Relaxed structures from a DFT study of interstitial Cl at the Lomer edge dislocation in Si (Fd-3m)

They can include metastable forms and reference structures, such as a clean host or a free molecule. Learned potentials proposed many of the starting structures, and made any amorphous part.

The defect in the perfect supercell (ClSi576, charge -1), relaxed in r2SCAN:
577
Lattice="20.0042 -18.8602 0 20.0042 18.8602 0 0 0 15.3993" pbc="T T T"
Si 20.009 -16.493 0.001
Si 22.231 -15.714 0.002
Si 22.231 -13.355 0.002
Si 15.565 -13.332 0.003
Si 17.791 -12.557 0.001
Si 24.454 -12.574 0.002
Si 11.111 -10.203 0
Si 17.788 -10.203 0.001
Si 24.454 -10.214 0.001
Si 13.336 -9.422 0
Si 20.012 -9.424 0
Si 26.678 -9.432 0.001
Si 13.336 -7.067 0
Si 20.011 -7.069 -0.001
Si 26.679 -7.067 0
Si 8.885 -6.285 0
Si 15.561 -6.287 0
Si 22.233 -6.284 -0.001
Si 28.903 -6.279 0.015
Si 8.886 -3.93 0
Si 15.561 -3.931 0
Si 22.232 -3.927 -0.001
Si 17.786 -3.151 0
Si 4.437 -3.146 -0.001
Si 11.111 -3.149 0
Si 24.453 -3.139 -0.001
Si 4.439 -0.791 0
Si 11.112 -0.794 0
Si 17.787 -0.796 0.001
Si 24.452 -0.782 0
Si 37.792 -0.771 0.002
Si 31.089 -0.635 0.049
Si 0.005 0.006 0.004
Si 6.662 -0.011 0
Si 13.337 -0.014 0.001
Si 20.008 -0.005 0
Si 26.67 0.011 0.001
Si 33.345 0.067 0.012
Si 6.661 2.344 0.001
Si 13.338 2.341 0.002
Si 20.008 2.352 0.001
Si 26.672 2.368 0
Si 33.344 2.413 0.01
Si 8.885 3.118 0.002
Si 15.566 3.113 0.002
Si 22.228 3.143 0
Si 28.889 3.167 0.002
Si 35.574 3.177 0.004
Si 8.881 5.47 0.003
Si 15.571 5.465 0.006
Si 22.227 5.501 0
Si 28.891 5.521 0
Si 11.105 6.238 0.005
Si 17.784 6.273 0.002
Si 24.447 6.291 0
Si 31.115 6.302 0.001
Si 11.107 8.587 0.012
Si 17.784 8.631 0.003
Si 24.446 8.648 0
Si 20.001 9.427 0.001
Si 26.667 9.437 0
Si 26.665 11.793 0
Si 22.217 12.573 -0.001
Si 31.05 -2.96 0.067
Si 13.382 9.198 0.072
Si 13.396 11.495 0.104
Si 18.897 -15.709 1.926
Si 18.897 -13.352 1.926
Si 25.561 -13.365 1.926
Si 14.45 -12.555 1.928
Si 21.119 -12.57 1.926
Si 14.45 -10.202 1.927
Si 21.119 -10.213 1.925
Si 27.783 -10.226 1.925
Si 9.999 -9.422 1.925
Si 16.674 -9.422 1.926
Si 23.341 -9.428 1.925
Si 9.999 -7.067 1.925
Si 16.674 -7.068 1.925
Si 23.34 -7.07 1.924
Si 30.007 -7.09 1.928
Si 12.223 -6.286 1.925
Si 18.898 -6.288 1.924
Si 25.562 -6.283 1.924
Si 32.228 -6.319 1.882
Si 5.55 -3.929 1.924
Si 12.224 -3.931 1.925
Si 18.898 -3.933 1.924
Si 25.562 -3.924 1.923
Si 32.236 -3.93 1.874
Si 7.774 -3.148 1.925
Si 14.448 -3.15 1.925
Si 21.119 -3.144 1.925
Si 27.787 -3.136 1.92
Si 34.451 -3.127 1.913
Si 1.114 -0.785 1.927
Si 7.776 -0.792 1.925
Si 14.45 -0.795 1.926
Si 21.118 -0.787 1.926
Si 27.781 -0.772 1.927
Si 34.452 -0.766 1.922
Si 3.335 -0.002 1.927
Si 9.999 -0.013 1.926
Si 16.674 -0.016 1.926
Si 23.34 0.002 1.926
Si 36.678 0.013 1.924
Si 10 2.341 1.928
Si 16.677 2.338 1.929
Si 3.335 2.356 1.926
Si 23.339 2.359 1.925
Si 29.993 2.423 1.948
Si 36.678 2.371 1.925
Si 5.557 3.138 1.926
Si 12.224 3.118 1.929
Si 18.895 3.135 1.927
Si 25.559 3.15 1.926
Si 32.227 3.179 1.936
Si 12.227 5.471 1.934
Si 18.895 5.493 1.928
Si 25.559 5.507 1.925
Si 32.229 5.53 1.93
Si 7.779 6.276 1.926
Si 21.115 6.286 1.926
Si 27.779 6.3 1.927
Si 21.113 8.644 1.926
Si 27.78 8.655 1.925
Si 10.003 9.411 1.927
Si 16.677 9.416 1.93
Si 23.335 9.432 1.925
Si 16.661 11.784 1.92
Si 23.33 11.789 1.925
Si 18.887 12.572 1.923
Si 25.553 12.576 1.924
Si 18.887 14.933 1.922
Si 21.112 15.717 1.924
Si 29.978 0.083 1.973
Si 14.471 6.197 1.959
Si 14.495 8.529 1.996
Si 20.005 -16.5 3.85
Si 15.56 -13.35 3.85
Si 17.784 -10.211 3.85
Si 24.452 -10.218 3.85
Si 20.008 -9.429 3.85
Si 26.675 -9.434 3.849
Si 20.007 -7.073 3.85
Si 26.675 -7.076 3.847
Si 8.885 -6.284 3.85
Si 22.23 -6.287 3.849
Si 28.896 -6.29 3.847
Si 8.886 -3.929 3.85
Si 15.561 -3.932 3.85
Si 22.231 -3.93 3.85
Si 28.902 -3.931 3.839
Si 35.557 -3.926 3.839
Si 17.787 -3.154 3.849
Si 31.125 -3.152 3.817
Si 24.452 -3.143 3.849
Si 17.788 -0.801 3.849
Si 31.121 -0.782 3.844
Si 37.784 -0.781 3.848
Si -0.001 0.002 3.849
Si 33.339 0.013 3.848
Si 33.339 2.372 3.85
Si 22.228 3.143 3.85
Si 35.563 3.153 3.85
Si 26.666 9.44 3.849
Si 13.336 11.78 3.828
Si 26.665 11.795 3.85
Si 15.553 12.574 3.844
Si 22.221 14.932 3.849
Si 17.775 15.72 3.846
Si 22.228 -15.717 3.85
Si 22.228 -13.359 3.85
Si 17.784 -12.568 3.85
Si 24.451 -12.575 3.85
Si 11.111 -10.2 3.852
Si 13.336 -9.421 3.851
Si 13.335 -7.067 3.85
Si 15.56 -6.287 3.85
Si 4.44 -3.143 3.85
Si 11.111 -3.149 3.85
Si 4.444 -0.786 3.851
Si 11.113 -0.795 3.851
Si 24.45 -0.784 3.852
Si 6.667 -0.004 3.851
Si 13.337 -0.016 3.852
Si 20.007 -0.005 3.85
Si 26.669 0.005 3.852
Si 13.34 2.338 3.854
Si 6.668 2.353 3.851
Si 20.008 2.352 3.851
Si 26.671 2.365 3.851
Si 8.892 3.134 3.851
Si 15.571 3.1 3.865
Si 28.882 3.18 3.869
Si 15.579 5.447 3.878
Si 8.892 5.491 3.851
Si 22.227 5.501 3.85
Si 28.887 5.531 3.86
Si 11.116 6.271 3.852
Si 17.786 6.276 3.854
Si 24.447 6.291 3.85
Si 31.113 6.306 3.854
Si 11.118 8.629 3.852
Si 17.788 8.638 3.856
Si 24.446 8.649 3.85
Si 13.34 9.412 3.851
Si 20.006 9.43 3.854
Si 19.997 11.788 3.85
Si 22.219 12.575 3.85
Si 18.894 -15.714 5.774
Si 18.895 -13.356 5.774
Si 25.562 -13.362 5.775
Si 14.448 -12.566 5.774
Si 21.117 -12.573 5.774
Si 14.448 -10.209 5.774
Si 21.118 -10.215 5.774
Si 27.785 -10.221 5.774
Si 9.998 -9.418 5.775
Si 16.671 -9.427 5.774
Si 23.34 -9.43 5.774
Si 9.998 -7.064 5.775
Si 16.672 -7.071 5.774
Si 23.34 -7.073 5.773
Si 30.007 -7.078 5.77
Si 12.222 -6.285 5.775
Si 18.894 -6.29 5.774
Si 25.562 -6.288 5.772
Si 32.228 -6.293 5.761
Si 5.552 -3.928 5.775
Si 12.224 -3.931 5.775
Si 18.896 -3.935 5.775
Si 25.566 -3.929 5.771
Si 32.23 -3.931 5.756
Si 14.447 -3.151 5.775
Si 7.776 -3.145 5.775
Si 21.116 -3.145 5.774
Si 27.788 -3.143 5.768
Si 34.45 -3.139 5.766
Si 1.11 -0.785 5.774
Si 7.779 -0.789 5.775
Si 14.45 -0.797 5.776
Si 21.116 -0.789 5.775
Si 27.785 -0.785 5.772
Si 34.45 -0.779 5.771
Si 3.333 -0.001 5.774
Si 10.002 -0.007 5.775
Si 16.678 -0.028 5.777
Si 23.336 0.001 5.775
Si 30.01 0 5.772
Si 36.674 0.005 5.773
Si 10.003 2.349 5.775
Si 16.685 2.32 5.779
Si 3.334 2.356 5.774
Si 23.337 2.359 5.775
Si 30.007 2.364 5.773
Si 36.675 2.363 5.774
Si 5.557 3.14 5.775
Si 12.226 3.13 5.776
Si 18.897 3.136 5.777
Si 25.557 3.149 5.775
Si 32.227 3.156 5.773
Si 12.228 5.487 5.776
Si 18.898 5.496 5.779
Si 25.558 5.507 5.775
Si 32.228 5.513 5.774
Si 7.78 6.281 5.774
Si 14.451 6.27 5.777
Si 21.118 6.287 5.776
Si 27.773 6.312 5.778
Si 14.449 8.633 5.777
Si 21.117 8.645 5.777
Si 27.777 8.664 5.777
Si 10.004 9.423 5.774
Si 16.669 9.429 5.776
Si 23.337 9.434 5.776
Si 16.663 11.788 5.775
Si 23.331 11.791 5.776
Si 18.886 12.575 5.775
Si 25.554 12.577 5.775
Si 18.886 14.933 5.772
Si 21.11 15.718 5.773
Si 20.004 -16.5 7.698
Si 22.228 -15.716 7.699
Si 15.559 -13.35 7.698
Si 22.228 -13.359 7.699
Si 17.783 -12.568 7.698
Si 24.451 -12.575 7.699
Si 11.111 -10.202 7.697
Si 17.783 -10.212 7.699
Si 24.451 -10.218 7.698
Si 13.336 -9.423 7.698
Si 20.007 -9.43 7.699
Si 26.674 -9.434 7.698
Si 13.335 -7.068 7.699
Si 20.007 -7.073 7.698
Si 26.672 -7.076 7.696
Si 8.885 -6.283 7.7
Si 15.56 -6.288 7.699
Si 22.23 -6.288 7.697
Si 28.893 -6.29 7.693
Si 8.887 -3.928 7.7
Si 15.561 -3.933 7.7
Si 22.23 -3.93 7.697
Si 28.898 -3.931 7.697
Si 35.56 -3.925 7.693
Si 17.787 -3.156 7.701
Si 4.438 -3.143 7.699
Si 11.112 -3.148 7.7
Si 24.453 -3.144 7.695
Si 31.12 -3.148 7.691
Si 4.444 -0.786 7.698
Si 11.113 -0.793 7.699
Si 17.788 -0.803 7.702
Si 24.452 -0.786 7.697
Si 31.12 -0.782 7.7
Si 37.785 -0.781 7.698
Si -0.001 0.003 7.698
Si 6.667 -0.004 7.699
Si 13.338 -0.014 7.699
Si 20.007 -0.006 7.7
Si 26.672 0.002 7.696
Si 33.339 0.012 7.694
Si 13.34 2.341 7.698
Si 6.668 2.353 7.699
Si 20.008 2.351 7.7
Si 26.672 2.362 7.697
Si 33.339 2.371 7.696
Si 8.891 3.135 7.699
Si 15.569 3.109 7.692
Si 22.228 3.143 7.7
Si 28.888 3.167 7.687
Si 35.563 3.152 7.698
Si 8.892 5.492 7.699
Si 15.574 5.46 7.684
Si 22.227 5.501 7.701
Si 28.89 5.521 7.693
Si 11.116 6.272 7.699
Si 17.783 6.282 7.701
Si 24.447 6.292 7.7
Si 31.114 6.304 7.695
Si 11.116 8.631 7.696
Si 17.782 8.645 7.702
Si 24.447 8.65 7.701
Si 13.339 9.414 7.7
Si 20.002 9.432 7.7
Si 26.666 9.442 7.702
Si 13.335 11.78 7.696
Si 19.992 11.791 7.703
Si 26.665 11.797 7.701
Si 15.552 12.576 7.704
Si 22.216 12.576 7.701
Si 22.219 14.933 7.7
Si 17.777 15.721 7.698
Si 18.896 -15.71 9.623
Si 18.896 -13.353 9.623
Si 25.561 -13.364 9.623
Si 14.45 -12.558 9.621
Si 21.119 -12.571 9.623
Si 14.45 -10.204 9.623
Si 21.119 -10.214 9.623
Si 27.782 -10.226 9.622
Si 10 -9.423 9.624
Si 16.674 -9.424 9.623
Si 23.34 -9.429 9.623
Si 9.999 -7.067 9.624
Si 16.674 -7.069 9.624
Si 23.339 -7.071 9.622
Si 30 -7.089 9.613
Si 12.223 -6.286 9.624
Si 18.897 -6.289 9.624
Si 25.56 -6.286 9.62
Si 32.218 -6.308 9.627
Si 5.55 -3.928 9.624
Si 12.225 -3.931 9.624
Si 18.899 -3.934 9.625
Si 25.56 -3.927 9.62
Si 32.244 -3.936 9.615
Si 7.774 -3.146 9.624
Si 14.448 -3.15 9.624
Si 21.119 -3.145 9.623
Si 27.784 -3.14 9.62
Si 34.454 -3.125 9.616
Si 1.113 -0.784 9.621
Si 7.776 -0.791 9.624
Si 14.45 -0.795 9.624
Si 21.119 -0.788 9.624
Si 27.783 -0.777 9.623
Si 34.453 -0.765 9.62
Si 3.335 -0.001 9.622
Si 10 -0.011 9.624
Si 16.674 -0.016 9.624
Si 23.34 0.001 9.622
Si 36.679 0.012 9.622
Si 29.99 0.054 9.595
Si 10 2.344 9.623
Si 16.677 2.338 9.621
Si 3.335 2.356 9.623
Si 23.339 2.359 9.624
Si 29.998 2.402 9.61
Si 36.677 2.37 9.622
Si 5.557 3.139 9.623
Si 12.224 3.122 9.623
Si 18.895 3.136 9.624
Si 25.56 3.149 9.622
Si 32.227 3.173 9.613
Si 12.226 5.476 9.619
Si 18.895 5.494 9.624
Si 25.559 5.507 9.623
Si 32.228 5.526 9.618
Si 14.463 6.221 9.603
Si 7.779 6.276 9.624
Si 21.114 6.287 9.625
Si 27.78 6.299 9.621
Si 14.479 8.56 9.579
Si 21.112 8.644 9.625
Si 27.78 8.654 9.623
Si 10.001 9.413 9.62
Si 16.669 9.428 9.629
Si 23.334 9.433 9.625
Si 16.647 11.797 9.642
Si 23.33 11.79 9.625
Si 18.878 12.575 9.63
Si 25.552 12.577 9.625
Si 18.882 14.935 9.628
Si 21.108 15.718 9.625
Si 31.066 -3.048 11.446
Si 20.008 -16.494 11.547
Si 22.23 -15.715 11.547
Si 22.23 -13.356 11.547
Si 15.563 -13.336 11.546
Si 17.789 -12.559 11.548
Si 24.453 -12.575 11.548
Si 11.112 -10.203 11.549
Si 17.787 -10.204 11.548
Si 24.452 -10.216 11.547
Si 13.336 -9.422 11.549
Si 20.012 -9.425 11.549
Si 26.675 -9.437 11.547
Si 13.336 -7.067 11.549
Si 20.011 -7.07 11.549
Si 26.674 -7.074 11.545
Si 8.886 -6.285 11.549
Si 15.561 -6.287 11.549
Si 22.233 -6.285 11.549
Si 28.898 -6.292 11.534
Si 8.886 -3.929 11.549
Si 15.561 -3.932 11.549
Si 22.231 -3.928 11.547
Si 17.786 -3.151 11.549
Si 4.437 -3.145 11.549
Si 11.111 -3.149 11.549
Si 24.451 -3.14 11.545
Si 4.44 -0.789 11.549
Si 11.112 -0.794 11.549
Si 17.787 -0.796 11.549
Si 24.452 -0.782 11.547
Si 37.79 -0.771 11.547
Si 31.106 -0.696 11.519
Si 0.004 0.005 11.545
Si 6.663 -0.009 11.549
Si 13.337 -0.014 11.549
Si 20.008 -0.005 11.549
Si 26.67 0.01 11.545
Si 33.347 0.055 11.535
Si 6.662 2.346 11.549
Si 13.338 2.341 11.548
Si 20.008 2.352 11.549
Si 26.672 2.368 11.547
Si 33.342 2.405 11.538
Si 8.887 3.123 11.548
Si 15.566 3.113 11.547
Si 22.228 3.143 11.549
Si 28.888 3.168 11.544
Si 35.572 3.171 11.545
Si 8.884 5.476 11.547
Si 15.57 5.463 11.542
Si 22.227 5.501 11.549
Si 28.891 5.522 11.547
Si 11.109 6.248 11.547
Si 17.783 6.275 11.549
Si 24.447 6.29 11.549
Si 31.116 6.302 11.547
Si 11.109 8.601 11.54
Si 17.782 8.634 11.549
Si 24.446 8.648 11.549
Si 13.366 9.278 11.501
Si 26.667 9.437 11.549
Si 13.369 11.603 11.452
Si 26.666 11.793 11.549
Si 22.216 12.574 11.55
Si 22.218 14.931 11.549
Si 28.889 -3.926 11.553
Si 35.529 -3.896 11.561
Si 20 9.428 11.55
Si 19.994 11.787 11.551
Si 15.522 12.576 11.577
Si 17.762 15.723 11.555
Si 32.22 -3.087 13.448
Si 18.931 -15.666 13.474
Si 25.547 -13.381 13.475
Si 18.915 -13.321 13.474
Si 14.451 -12.559 13.474
Si 21.135 -12.552 13.474
Si 27.749 -10.269 13.473
Si 14.45 -10.204 13.474
Si 21.129 -10.2 13.474
Si 9.999 -9.422 13.474
Si 16.674 -9.424 13.474
Si 23.35 -9.42 13.474
Si 29.895 -7.166 13.476
Si 9.999 -7.067 13.474
Si 16.674 -7.068 13.474
Si 23.347 -7.065 13.473
Si 32.203 -7.113 13.469
Si 12.223 -6.286 13.474
Si 18.897 -6.287 13.474
Si 25.57 -6.28 13.472
Si 5.55 -3.93 13.474
Si 12.224 -3.931 13.474
Si 18.898 -3.931 13.474
Si 25.56 -3.922 13.471
Si 7.774 -3.148 13.474
Si 14.448 -3.15 13.474
Si 21.119 -3.144 13.473
Si 27.776 -3.125 13.469
Si 34.584 -2.852 13.465
Si 1.105 -0.788 13.474
Si 7.776 -0.792 13.474
Si 14.45 -0.795 13.474
Si 21.119 -0.787 13.474
Si 27.78 -0.767 13.473
Si 34.54 -0.553 13.475
Si 3.328 -0.007 13.474
Si 9.999 -0.012 13.474
Si 16.675 -0.016 13.474
Si 23.34 0.002 13.474
Si 29.995 0.043 13.472
Si 36.764 0.114 13.475
Si 3.327 2.349 13.473
Si 10 2.342 13.474
Si 16.677 2.338 13.474
Si 23.339 2.36 13.474
Si 30.001 2.395 13.47
Si 36.719 2.446 13.475
Si 5.548 3.125 13.475
Si 12.224 3.121 13.474
Si 18.895 3.135 13.475
Si 25.56 3.15 13.473
Si 32.23 3.168 13.473
Si 12.225 5.475 13.475
Si 18.894 5.493 13.475
Si 25.559 5.507 13.474
Si 32.229 5.522 13.473
Si 7.763 6.245 13.474
Si 14.46 6.229 13.472
Si 21.115 6.285 13.475
Si 27.779 6.3 13.473
Si 14.466 8.575 13.472
Si 21.112 8.643 13.474
Si 27.779 8.655 13.474
Si 9.97 9.34 13.477
Si 16.67 9.411 13.476
Si 23.334 9.431 13.474
Si 16.659 11.772 13.479
Si 23.331 11.788 13.473
Si 18.88 12.572 13.475
Si 25.554 12.574 13.474
Si 18.88 14.931 13.473
Si 21.106 15.714 13.472
Cl 32.894 -5.104 13.854
Si 28.898 -3.908 15.383
Si 35.546 -3.905 15.379
Si 19.996 11.786 15.397
Si 15.532 12.551 15.393
Si 22.218 14.93 15.397
Si 17.771 15.722 15.396
